Relaxed crystal structures

Nb12WO33 (C2), relaxed in r2SCAN:
{"group": "C2", "cell": {"a": 22.432, "b": 3.822, "c": 17.837, "beta": 123.4}, "sites": [["Nb", "4c", 0.035, 0.0085, 0.2867], ["Nb", "4c", 0.0828, -0.0323, 0.619], ["Nb", "4c", 0.1311, 0.5122, 0.2324], ["Nb", "4c", 0.1333, 0.9962, 0.9543], ["Nb", "4c", 0.2011, 0.0061, 0.5262], ["Nb", "4c", 0.248, 0.5003, 0.1375], ["W", "2a", 0, 0.2537, 0], ["O", "2b", 0, -0.0071, 0.5], ["O", "4c", 0.0241, 0.0035, 0.6735], ["O", "4c", 0.0338, 0.5079, 0.0986], ["O", "4c", 0.0496, 0.0037, 0.8442], ["O", "4c", 0.0496, 0.5077, 0.2708], ["O", "4c", 0.072, 1.0018, 0.0137], ["O", "4c", 0.0903, 0.494, 0.6313], ["O", "4c", 0.1055, 0.0087, 0.2316], ["O", "4c", 0.1223, 0.007, 0.4038], ["O", "4c", 0.1479, 0.0019, 0.5749], ["O", "4c", 0.1494, 0.5006, 0.9908], ["O", "4c", 0.1748, -0.0022, 0.7504], ["O", "4c", 0.1793, 0.5054, 0.1763], ["O", "4c", 0.1969, 0.0029, 0.9189], ["O", "4c", 0.2067, 0.5074, 0.349], ["O", "4c", 0.2218, 0.5063, 0.5195], ["O", "4c", 0.2243, 1.0013, 0.1029]]}
